Relaxed structures from a DFT study of an O vacancy near the interface of amorphous Al2O3 on amorphous InGaZn4O7

They can include metastable forms and reference structures, such as a clean host or a free molecule. Learned potentials proposed many of the starting structures, and made any amorphous part.

A reaction's end (Al52Ga11H2In11O154Zn44), relaxed in r2SCAN:
274
Lattice="11 0 0 0 11 0 0 0 25.5228" pbc="T T T"
Al 3.605 1.351 0.057
Zn 3.547 4.393 0.056
Zn 0.543 1.336 0.211
O 5.498 3.884 0.179
O 8.547 7.76 0.177
Al 10.668 4.583 0.352
Zn 2.236 6.968 0.382
Zn 10.502 7.907 0.444
Zn 5.076 8.654 0.369
Ga 6.636 0.509 0.504
O 6.984 9.733 0.576
In 7.549 5.822 0.667
O 3.196 8.844 0.794
O 2.98 5.603 1.45
O 5.998 7.205 1.427
Zn 8.612 2.309 1.455
O 3.934 1.876 1.716
O 10.422 1.561 1.851
O 6.856 1.366 2.125
O 7.748 3.989 2.079
O 10.841 4.476 2.145
O 0.863 7.604 2.096
In 7.735 8.46 2.12
In 5.687 3.195 2.28
Zn 4.455 6.523 2.385
Zn 1.343 5.703 2.59
O 8.687 6.609 2.575
Zn 2.356 8.896 2.632
Zn 10.717 10.897 2.808
O 9.532 9.369 2.961
Ga 3.042 0.953 3.066
O 1.668 10.677 3.055
Zn 0.332 2.783 3.175
O 4.864 4.881 3.332
Zn 10.473 7.683 3.529
In 8.939 4.824 3.646
O 3.79 7.909 3.628
O 6.946 9.582 3.661
Zn 6.308 0.618 3.849
O 2.154 2.432 3.823
O 4.4 10.981 3.827
O 5.473 2.511 4.396
Zn 5.253 8.962 4.447
O 1.946 5.464 4.453
Ga 8.645 10.017 4.609
O 10.198 3.371 4.715
In 3.426 3.846 4.678
O 10.284 0.164 4.804
Zn 5.736 5.759 4.838
O 0.923 8.376 4.848
O 9.951 6.309 5.048
Zn 2.604 7.3 5.082
Zn 1.031 10.324 5.216
O 7.561 5.019 5.282
O 7.667 0.443 5.356
O 6.354 7.39 5.576
Zn 4.313 0.549 5.698
In 0.378 4.827 5.758
O 8.92 8.647 5.814
Zn 9.44 1.579 5.915
Ga 8.13 6.865 5.92
O 4.649 4.668 6.105
O 2.459 0.253 6.176
In 6.457 3.247 6.181
O 5.057 9.767 6.215
In 10.759 7.956 6.602
O 1.846 3.586 6.658
O 3.274 7.725 6.836
Zn 6.652 10.799 6.912
O 5.417 1.466 7.048
Zn 1.535 1.657 7.013
O 8.215 2.48 7.139
Zn 5.367 8.155 7.248
O 0.59 6.173 7.431
Zn 2.858 9.609 7.393
O 0.798 9.508 7.45
O 10.725 1.491 7.592
O 8.746 6.886 7.741
Zn 4.692 5.123 7.986
O 6.26 4.041 8.216
Zn 2.36 6.8 8.23
O 6.77 9.613 8.428
Zn 9.721 2.876 8.537
Ga 1.994 3.837 8.518
O 5.607 6.762 8.543
Zn 4.252 1.187 8.576
Zn 0.073 10.846 8.629
Zn 7.007 2.345 8.778
Zn 7.312 5.628 8.848
O 2.581 2.121 8.888
Zn 10.256 5.731 8.935
O 3.868 10.302 8.926
O 3.127 5.127 9.134
In 8.362 8.507 9.159
O 8.806 4.477 9.342
O 0.409 4.015 9.402
O 9.537 10.143 9.682
O 5.706 1.394 9.933
O 2.381 7.726 9.862
O 8.574 2.045 10.065
Zn 5.707 10.228 10.069
O 10.445 7.152 10.242
O 1.18 10.972 10.253
O 7.539 7.076 10.429
Zn 5.533 7.283 10.398
In 2.858 9.612 10.688
Ga 8.572 0.372 10.806
In 2.16 1.702 10.974
Ga 8.438 3.688 11.095
Ga 1.086 7.267 11.052
Zn 3.474 5.114 11.215
O 4.777 8.845 11.253
O 7.197 10.343 11.333
Ga 5.421 2.481 11.379
O 6.617 3.907 11.351
Zn 0.421 4.412 11.358
Zn 10.799 9.989 11.402
O 3.719 3.192 11.516
Zn 8.995 6.941 11.731
O 3.493 0.318 11.82
O 9.621 4.949 11.837
O 4.946 6.138 11.941
O 1.71 5.774 12.049
O 1.2 8.813 12.04
O 0.738 2.678 12.14
O 9.778 0.423 12.18
O 9.409 8.639 12.64
Zn 6.478 5.31 12.765
O 8.48 2.666 12.872
Zn 4.739 7.838 12.976
Zn 7.75 9.563 13.008
O 5.653 1.629 13.118
Ga 10.205 1.99 13.101
Al 4.135 0.54 13.417
O 8.011 6.217 13.615
Zn 0.016 8.583 13.687
Zn 9.68 5.27 13.793
O 3.02 7.526 13.875
Al 2.009 6.07 14.017
Ga 7.123 2.446 14.086
Zn 1.589 2.705 14.148
Zn 4.32 3.272 14.054
O 6.337 8.3 14.111
O 2.745 4.439 14.238
O 0.226 6.672 14.233
O 3.215 1.673 14.3
O 6.183 4.081 14.337
O 4.236 9.988 14.336
O 0.236 1.251 14.374
O 10.571 3.735 14.393
O 7.221 10.612 14.594
O 1.251 9.626 14.81
Al 2.862 8.92 14.929
Al 7.57 7.291 14.972
Al 5.796 9.744 15.243
Al 0.397 0.01 15.518
O 7.821 1.903 15.723
O 9.007 7.855 15.844
Al 8.181 0.203 15.91
O 9.749 10.421 15.905
O 4.367 5.707 16.041
O 1.83 6.005 15.996
Al 10.779 3.764 16.118
Al 5.901 4.764 16.069
Al 0.193 6.697 16.056
O 4.594 3.248 16.175
Al 2.976 4.444 16.164
O 1.52 3.256 16.279
O 6.858 6.345 16.259
O 5.357 0.156 16.556
O 10.094 5.411 16.577
O 3.138 8.417 16.583
O 6.317 8.875 16.71
O 0.917 0.559 17.018
O 7.37 4.114 17.017
Al 9.724 8.986 16.955
Al 4.833 1.766 17.1
O 0.306 8.185 17.052
O 9.852 2.854 17.237
Al 3.497 6.523 17.409
Al 7.971 2.489 17.522
Al 8.533 5.346 17.534
Al 1.647 1.985 17.553
O 7.803 0.045 17.663
Al 6.473 7.47 17.828
Al 1.864 8.684 17.817
Al 6.184 10.241 17.935
O 3.314 1.493 17.973
O 3.085 4.758 17.955
O 6.156 2.253 18.232
O 5.013 6.678 18.483
O 7.797 6.577 18.584
O 2.382 7.226 18.631
H 4.193 9.158 18.743
O 9.491 9.444 18.664
O 2.078 10.093 18.823
O 1.102 2.943 18.931
H 3.818 8.529 18.901
O 8.785 1.911 19.099
Al 10.203 3.072 19.106
O 9.18 4.57 19.09
O 6.261 8.911 19.158
Al 8.967 0.156 19.263
Al 3.377 0.261 19.276
Al 2.505 4.201 19.505
Al 5.726 3.093 19.714
O 6.437 4.686 20.034
O 3.937 3.12 20.11
O 1.12 5.307 20.075
Al 5.18 5.933 20.093
Al 9.981 8.499 20.067
Al 8.197 5.61 20.157
O 0.71 8.416 20.19
O 10.648 0.278 20.276
Al 2.001 6.976 20.356
Al 1.138 10.167 20.431
O 9.354 6.973 20.477
Al 5.086 8.648 20.538
Al 6.026 0.318 20.635
O 3.556 5.581 20.639
O 7.739 10.87 20.551
O 2.443 0.395 20.807
O 10.523 3.036 20.949
O 3.335 8.321 21.009
O 5.883 2.015 21.112
O 5.859 7.156 21.192
Al 0.549 4.378 21.432
O 9.46 9.194 21.629
O 5.315 10.023 21.612
Al 10.725 1.441 21.696
Al 4.26 2.605 21.84
O 2.164 3.773 22.049
O 8.348 5.542 22.026
O 1.826 6.636 22.156
Al 9.015 7.302 22.193
Al 8.355 10.505 22.232
O 0.907 10.096 22.376
O 9.217 1.137 22.544
Al 3.27 5.322 22.516
Al 2.337 0.313 22.595
O 3.949 1.147 22.791
O 4.707 4.062 22.809
Al 2.988 8.06 22.768
O 1.06 1.625 22.947
O 10.763 4.824 22.973
O 7.622 7.921 23.027
O 6.844 0.295 23.11
Al 5.965 7.209 23.094
O 4.208 6.8 23.174
O 10.428 7.506 23.274
O 7.534 3.37 23.411
Al 8.93 4.582 23.351
Al 10.597 9.321 23.389
Al 5.081 10.6 23.365
O 3.247 9.846 23.487
Al 7.895 1.654 23.59
Al 0.806 6.363 23.668
Al 1.633 3.264 23.782
O 8.959 9.944 23.898
Al 6.02 4.205 24.01
O 2.264 5.087 24.102
O 5.731 8.866 24.078
O 6.526 5.865 24.217
O 1.938 7.864 24.239
Al 7.685 8.899 24.554
O 3.007 2.738 24.772
Al 2.113 9.57 25.018
O 5.028 0.413 25.103
O 0.379 3.162 25.115
O 9.058 4.737 25.135
O 0.289 9.535 25.102
O 8.034 1.488 25.316
O 0.328 6.152 25.436
O 2.16 0.321 25.518

A reaction's end (Al52Ga11H2In11O154Zn44), relaxed in r2SCAN:
274
Lattice="11 0 0 0 11 0 0 0 25.5228" pbc="T T T"
Al 3.589 1.404 0.068
Zn 3.599 4.438 0.11
O 5.553 3.97 0.165
O 8.528 7.747 0.17
Zn 0.533 1.394 0.252
Al 10.638 4.605 0.404
Zn 2.173 7.007 0.459
Zn 5.057 8.644 0.452
Ga 6.637 0.51 0.582
Zn 10.457 7.852 0.575
O 6.997 9.744 0.632
In 7.501 5.791 0.674
O 3.171 8.865 0.826
O 5.976 7.199 1.435
Zn 8.613 2.303 1.492
O 2.976 5.621 1.464
O 3.932 1.897 1.721
O 10.402 1.538 1.842
O 7.721 3.969 2.063
O 0.874 7.563 2.101
O 6.868 1.377 2.172
O 10.819 4.47 2.176
In 7.731 8.414 2.157
In 5.677 3.185 2.323
Zn 4.458 6.497 2.425
O 8.657 6.547 2.502
Zn 1.352 5.647 2.634
Zn 2.351 8.878 2.708
Zn 10.725 10.862 2.791
O 9.552 9.312 2.957
O 1.678 10.678 2.99
Ga 3.054 0.944 3.08
Zn 0.319 2.748 3.198
O 4.861 4.85 3.353
In 8.928 4.797 3.633
Zn 10.515 7.665 3.558
O 3.803 7.892 3.638
O 6.974 9.558 3.687
O 2.142 2.409 3.826
O 4.434 10.932 3.758
Zn 6.351 0.561 3.854
Zn 5.235 8.985 4.443
O 5.4 2.441 4.461
O 1.933 5.451 4.483
Ga 8.69 9.993 4.623
O 10.161 3.326 4.712
In 3.402 3.831 4.726
O 10.316 0.137 4.775
Zn 5.741 5.774 4.842
O 0.991 8.389 4.802
O 9.935 6.331 5.004
Zn 2.631 7.247 5.095
Zn 1.082 10.346 5.212
O 7.7 0.426 5.347
O 7.558 5.004 5.271
O 6.392 7.41 5.548
Zn 4.414 0.673 5.618
Zn 9.445 1.608 5.825
In 0.335 4.812 5.784
Ga 8.165 6.864 5.894
O 8.953 8.664 5.882
O 2.559 0.32 6.085
O 4.683 4.677 6.104
In 6.473 3.265 6.175
O 5.027 9.799 6.217
O 1.912 3.605 6.635
In 10.836 8.007 6.571
Zn 1.55 1.695 6.848
O 3.344 7.706 6.817
Zn 6.685 10.758 6.89
O 5.506 1.444 7.103
O 8.218 2.448 7.119
Zn 5.418 8.126 7.204
O 0.929 9.568 7.347
Zn 3.021 9.648 7.253
O 0.594 6.222 7.439
O 10.772 1.504 7.503
O 8.69 6.795 7.725
Zn 4.675 5.084 7.979
Zn 2.392 6.81 8.189
O 6.227 3.977 8.255
Zn 9.731 2.875 8.409
O 6.802 9.543 8.389
Zn 4.244 1.17 8.537
Ga 1.99 3.824 8.494
O 5.588 6.729 8.521
Zn 0.131 10.868 8.495
Zn 6.959 2.222 8.689
Zn 7.28 5.602 8.74
O 2.639 2.154 8.935
Zn 10.229 5.727 8.856
O 3.894 10.285 8.912
O 3.111 5.125 9.138
In 8.384 8.41 9.124
O 8.787 4.447 9.216
O 0.397 4.005 9.363
O 9.593 10.093 9.582
O 2.29 7.737 9.828
O 5.71 1.302 9.942
O 8.624 1.974 10.032
Zn 5.695 10.146 9.978
O 1.225 10.986 10.161
O 10.29 7.093 10.29
O 7.512 7.026 10.437
Zn 5.538 7.243 10.369
Ga 8.553 0.266 10.648
In 2.867 9.58 10.633
Ga 8.409 3.665 10.874
In 2.192 1.697 10.957
Ga 0.986 7.214 10.957
Zn 3.473 5.073 11.111
O 4.76 8.802 11.218
Zn 10.89 10.033 11.182
O 7.216 10.228 11.231
Zn 0.388 4.326 11.304
Ga 5.433 2.36 11.389
O 6.649 3.751 11.368
O 3.768 3.173 11.648
O 9.582 4.769 11.768
Zn 8.89 6.783 11.793
O 3.397 0.254 11.871
O 4.906 6.087 11.909
O 1.667 5.737 11.966
O 0.992 8.733 11.979
O 0.64 2.55 12.096
O 9.647 0.141 12.182
Zn 6.367 5.171 12.703
Zn 4.803 7.809 12.94
Ga 10.151 1.718 12.964
Zn 7.7 9.665 12.966
O 5.624 1.483 13.131
O 8.535 2.622 13.107
O 8.996 8.243 13.27
Al 4.031 0.562 13.459
O 7.944 5.954 13.495
Zn 10.87 8.487 13.608
Zn 9.237 4.579 13.69
Al 2.014 6.122 13.774
O 3.063 7.549 13.778
Zn 4.211 3.337 13.901
Ga 7.048 2.252 14.15
Zn 1.458 2.847 14.058
O 6.337 8.351 14.076
O 3.083 1.773 14.235
O 6.13 3.931 14.29
O 2.736 4.572 14.275
O 10.814 4.009 14.443
O 0.454 6.788 14.361
O 4.206 10.037 14.385
O 0.071 1.359 14.452
O 1.186 9.62 14.532
Al 7.821 7.367 14.633
O 7.255 10.655 14.643
Al 2.792 8.944 14.808
Al 5.805 9.733 15.199
Al 0.425 10.952 15.349
O 7.811 1.885 15.834
Al 5.936 4.784 15.926
O 6.904 6.341 15.868
Al 8.219 0.19 15.992
O 4.46 5.808 16.045
O 8.739 8.036 16.024
Al 0.416 6.761 16.125
O 9.841 10.521 16.057
O 4.554 3.308 16.176
Al 10.87 3.969 16.153
Al 3.075 4.563 16.194
O 1.575 3.401 16.334
O 1.971 6.048 16.332
O 5.388 0.336 16.519
O 3.021 8.473 16.481
O 1.502 0.324 16.594
O 10.207 5.578 16.674
O 6.125 8.925 16.81
O 7.389 4.201 16.987
Al 9.716 9.018 17.015
Al 1.778 1.9 17.141
O 0.324 8.285 17.055
Al 4.821 1.882 17.156
O 9.865 3.047 17.212
Al 3.48 6.703 17.35
Al 6.56 7.27 17.331
Al 7.947 2.579 17.514
H 3.902 9.791 17.545
Al 8.679 5.3 17.565
O 7.779 10.919 17.712
Al 1.868 8.889 17.807
Al 6.096 10.374 17.837
O 3.316 1.567 18.048
O 3.339 4.867 18.021
H 3.872 10.13 18.205
O 6.161 2.324 18.295
O 7.769 6.555 18.429
O 5.104 7.002 18.375
O 0.957 2.135 18.732
O 2.472 7.46 18.68
O 9.518 9.459 18.728
O 8.819 1.845 18.994
Al 10.242 2.938 19.045
O 1.737 10.218 18.963
O 9.191 4.522 19.155
Al 8.963 0.113 19.307
Al 2.187 0.914 19.292
O 5.536 10.229 19.491
Al 2.886 4.534 19.616
Al 5.723 3.172 19.781
O 6.409 4.83 20.049
O 1.268 5.217 19.997
Al 5.29 6.239 19.965
Al 8.178 5.604 20.15
Al 9.939 8.527 20.129
O 3.942 3.205 20.161
O 0.633 8.325 20.332
O 10.603 0.206 20.433
Al 1.995 7.092 20.355
O 9.152 7.067 20.444
O 3.701 5.792 20.632
Al 4.807 8.978 20.614
Al 1.11 10.035 20.69
O 7.836 10.836 20.657
O 10.697 2.984 20.835
Al 6.185 0.286 21.023
O 2.254 0.508 20.974
O 3.117 8.564 21.048
O 5.802 2.002 21.101
O 5.796 7.535 21.053
Al 0.679 4.329 21.396
Al 10.757 1.455 21.748
O 9.517 9.174 21.732
O 5.155 10.122 21.846
Al 4.164 2.665 21.912
O 8.402 5.544 22.028
O 2.289 3.768 22.066
O 1.844 6.616 22.127
Al 8.986 7.313 22.217
Al 8.485 10.533 22.318
O 9.249 1.214 22.612
Al 3.33 5.404 22.557
O 0.909 10.068 22.554
Al 2.286 0.386 22.786
O 4.733 4.137 22.8
Al 2.927 8.145 22.818
O 3.89 1.222 22.901
O 10.84 4.742 22.926
O 6.855 0.369 23.006
O 1.02 1.706 23.036
O 7.606 8.008 23.012
O 4.213 6.931 23.099
Al 5.948 7.357 23.09
Al 8.988 4.578 23.349
O 10.413 7.443 23.289
O 7.542 3.416 23.386
Al 10.591 9.251 23.528
Al 5.011 10.622 23.528
Al 7.884 1.709 23.617
O 3.226 9.872 23.591
Al 0.828 6.352 23.687
Al 1.627 3.349 23.843
Al 6.046 4.287 23.992
O 8.968 9.972 23.978
O 2.296 5.143 24.096
O 6.495 5.961 24.154
O 5.737 8.922 24.16
O 1.905 7.863 24.251
Al 7.678 8.914 24.613
O 3.015 2.819 24.813
O 9.059 4.756 25.115
Al 2.077 9.579 25.092
O 5.035 0.461 25.159
O 0.392 3.221 25.165
O 0.268 9.477 25.218
O 7.979 1.508 25.327
O 2.134 0.378 25.411
O 0.321 6.142 25.438

A reaction's end (Al52Ga11H2In11O154Zn44), relaxed in r2SCAN:
274
Lattice="11 0 0 0 11 0 0 0 25.5228" pbc="T T T"
Zn 3.591 4.415 0.139
O 8.592 7.859 0.124
Zn 0.466 1.433 0.176
Al 3.534 1.436 0.157
O 5.501 3.83 0.175
Al 10.604 4.669 0.427
Zn 2.162 6.985 0.4
Zn 5.091 8.681 0.374
Ga 6.628 0.561 0.494
O 7.055 9.807 0.489
In 7.525 5.876 0.643
Zn 10.453 7.853 0.743
O 3.197 8.838 0.806
O 2.997 5.651 1.446
O 5.992 7.274 1.408
Zn 8.611 2.312 1.517
O 10.42 1.563 1.842
O 3.811 1.977 1.805
O 6.824 1.395 2.114
O 7.732 3.994 2.052
O 0.911 7.565 2.143
In 7.757 8.498 2.069
O 10.823 4.518 2.196
In 5.684 3.215 2.318
Zn 4.487 6.538 2.396
O 8.667 6.592 2.433
Zn 1.388 5.666 2.64
Zn 2.405 8.872 2.699
Zn 10.766 10.877 2.755
O 9.591 9.325 2.911
O 1.699 10.649 2.999
Ga 3.03 0.943 3.154
Zn 0.307 2.775 3.185
O 4.875 4.892 3.339
In 8.936 4.841 3.609
Zn 10.547 7.705 3.61
O 3.833 7.9 3.647
O 6.997 9.596 3.624
Zn 6.348 0.592 3.818
O 4.45 10.948 3.758
O 2.07 2.342 4.037
O 5.413 2.478 4.442
Zn 5.286 8.989 4.427
O 1.973 5.454 4.477
Ga 8.709 10.018 4.569
O 10.344 0.146 4.744
O 10.176 3.35 4.716
In 3.45 3.853 4.721
Zn 5.761 5.799 4.838
O 0.992 8.35 4.864
O 9.939 6.33 4.972
Zn 2.661 7.254 5.108
Zn 1.076 10.284 5.23
O 7.715 0.447 5.297
O 7.576 5.029 5.264
O 6.415 7.44 5.525
Zn 4.424 0.642 5.637
Zn 9.437 1.62 5.777
In 0.36 4.851 5.772
O 8.982 8.679 5.804
Ga 8.185 6.894 5.871
O 2.562 0.29 6.071
O 4.724 4.696 6.108
In 6.497 3.279 6.166
O 5.067 9.8 6.197
Zn 1.438 1.803 6.252
O 1.96 3.639 6.616
In 10.807 8.019 6.644
O 3.37 7.711 6.83
Zn 6.723 10.764 6.856
O 5.529 1.445 7.089
O 8.234 2.43 7.103
Zn 5.437 8.137 7.2
Zn 3.012 9.643 7.259
O 10.87 1.564 7.373
O 0.623 6.229 7.433
O 0.939 9.573 7.36
O 8.77 6.869 7.696
Zn 4.699 5.058 7.997
Zn 2.43 6.774 8.189
Zn 9.787 2.873 8.339
O 6.269 3.974 8.254
O 6.837 9.537 8.345
Zn 0.261 10.993 8.447
Zn 4.264 1.147 8.521
Ga 2.022 3.716 8.473
O 5.629 6.717 8.491
Zn 6.977 2.202 8.667
Zn 7.33 5.622 8.691
Zn 10.3 5.716 8.86
O 3.936 10.259 8.892
O 2.789 2.19 9.084
O 8.835 4.46 9.137
O 3.111 5.083 9.115
In 8.413 8.448 9.151
O 0.43 3.956 9.344
O 9.68 10.118 9.511
O 2.352 7.707 9.833
O 5.77 1.262 9.94
Zn 5.739 10.134 9.95
O 8.689 1.968 9.976
O 1.286 10.995 10.15
O 10.364 7.064 10.296
Zn 5.588 7.222 10.343
O 7.566 6.988 10.395
Ga 8.63 0.263 10.598
In 2.914 9.567 10.618
Ga 8.456 3.665 10.781
In 2.254 1.677 11.022
Ga 1.056 7.187 10.976
Zn 3.504 5.025 11.078
Zn 10.941 10 11.12
O 7.334 10.132 11.126
O 4.812 8.781 11.193
Zn 0.453 4.284 11.286
Ga 5.493 2.315 11.392
O 6.722 3.697 11.353
O 3.853 3.16 11.72
O 9.635 4.702 11.725
Zn 8.949 6.723 11.752
O 3.469 0.221 11.873
O 4.944 6.043 11.856
O 1.714 5.703 11.985
O 1.048 8.729 11.969
O 9.7 0.119 12.145
O 0.687 2.527 12.126
Zn 6.408 5.136 12.661
Zn 4.771 7.744 12.887
Zn 7.767 9.61 12.895
Ga 10.198 1.671 12.98
O 5.69 1.42 13.123
O 8.588 2.567 13.174
O 9.051 8.189 13.187
O 8.008 5.874 13.444
Al 4.095 0.515 13.47
Zn 10.911 8.44 13.588
Zn 9.293 4.497 13.653
Al 2.032 6.082 13.818
O 3.088 7.508 13.832
Zn 4.222 3.311 13.87
O 6.405 8.212 13.94
Zn 1.502 2.806 14.096
O 3.131 1.718 14.242
Ga 7.066 2.235 14.159
O 6.139 3.906 14.251
O 2.765 4.538 14.31
O 4.25 9.945 14.32
O 0.463 6.745 14.367
O 0.134 1.302 14.46
O 10.869 3.987 14.454
Al 7.905 7.28 14.568
O 1.201 9.558 14.566
O 7.256 10.533 14.609
Al 2.826 8.916 14.864
Al 5.845 9.529 15.043
Al 0.409 10.885 15.367
O 6.994 6.289 15.843
O 7.725 1.792 15.868
Al 5.95 4.746 15.888
O 8.956 7.901 15.88
Al 8.123 0.099 16.006
O 9.786 10.504 16.05
O 4.513 5.816 16.066
Al 0.423 6.757 16.138
O 4.591 3.308 16.177
Al 10.907 3.939 16.165
Al 3.109 4.55 16.215
O 2.017 6.08 16.308
O 1.602 3.351 16.363
O 5.256 0.284 16.517
O 3.13 8.564 16.566
O 6.109 8.77 16.642
O 1.462 0.199 16.656
O 10.266 5.533 16.74
O 7.392 4.162 16.917
Al 9.764 8.961 16.933
Al 1.736 1.81 17.146
O 0.395 8.294 17.082
Al 4.812 1.857 17.151
O 9.877 2.977 17.153
Al 6.519 7.163 17.309
Al 3.502 6.724 17.372
Al 7.943 2.573 17.504
Al 8.667 5.264 17.517
Al 5.885 10.173 17.706
O 7.595 10.715 17.683
Al 1.941 8.969 17.846
O 3.28 1.595 18.018
O 3.336 4.876 18.023
O 6.145 2.326 18.312
O 7.807 6.54 18.418
O 5.124 6.917 18.392
O 9.463 9.346 18.639
O 0.907 2.026 18.726
O 2.496 7.485 18.706
O 8.841 1.647 18.845
Al 10.219 2.797 18.987
O 9.028 4.297 19.071
O 1.824 10.25 19.093
O 5.15 9.798 19.179
Al 8.682 10.933 19.158
Al 2.251 0.964 19.377
Al 2.873 4.569 19.614
H 4.101 0.248 19.766
Al 5.668 3.186 19.771
Al 9.918 8.225 19.908
O 6.374 4.823 20.035
O 1.267 5.236 19.996
Al 5.287 6.247 20.013
Al 8.18 5.451 20.131
O 3.868 3.193 20.166
H 3.881 0.699 20.339
O 0.602 8.327 20.299
O 9.485 6.643 20.385
Al 1.99 7.126 20.372
O 10.337 0.032 20.64
Al 4.788 8.979 20.648
O 7.704 10.914 20.649
O 3.693 5.79 20.67
Al 0.943 10.033 20.706
O 10.707 2.969 20.783
O 1.734 0.734 21.077
O 5.763 7.526 21.135
O 3.096 8.581 21.12
O 5.79 2.155 21.185
O 9.14 8.878 21.314
Al 0.631 4.355 21.371
Al 6.308 0.525 21.454
Al 10.876 1.475 21.735
O 5.17 10.243 21.776
Al 4.084 2.743 21.943
Al 8.985 10.534 21.9
O 8.259 5.513 22.011
O 2.229 3.764 22.106
O 1.815 6.622 22.142
Al 8.956 7.263 22.115
O 9.262 1.285 22.535
Al 3.29 5.437 22.597
O 0.81 10.025 22.598
O 3.775 1.227 22.799
Al 2.173 0.412 22.863
O 4.679 4.172 22.851
O 10.77 4.772 22.894
Al 2.885 8.163 22.851
Al 5.926 7.327 23.12
O 7.62 7.836 23.099
O 6.668 0.573 23.199
O 0.926 1.716 23.229
O 4.161 6.952 23.179
O 10.382 7.474 23.214
Al 8.926 4.598 23.342
O 7.542 3.398 23.451
Al 4.939 10.651 23.532
Al 7.965 1.688 23.644
O 3.171 9.909 23.604
Al 0.752 6.357 23.662
Al 10.682 9.169 23.724
O 9.061 9.949 23.657
Al 1.595 3.384 23.888
Al 6.019 4.232 24.036
O 2.239 5.174 24.123
O 5.718 8.972 24.067
O 6.397 5.92 24.249
O 1.793 7.938 24.243
Al 7.744 8.972 24.472
O 2.995 2.817 24.813
O 9.046 4.82 25.102
O 4.938 0.455 25.213
O 0.379 3.301 25.216
Al 2.074 9.611 25.165
O 8.111 1.461 25.348
O 2.1 0.399 25.45
O 0.282 6.2 25.436
O 0.253 9.52 25.375
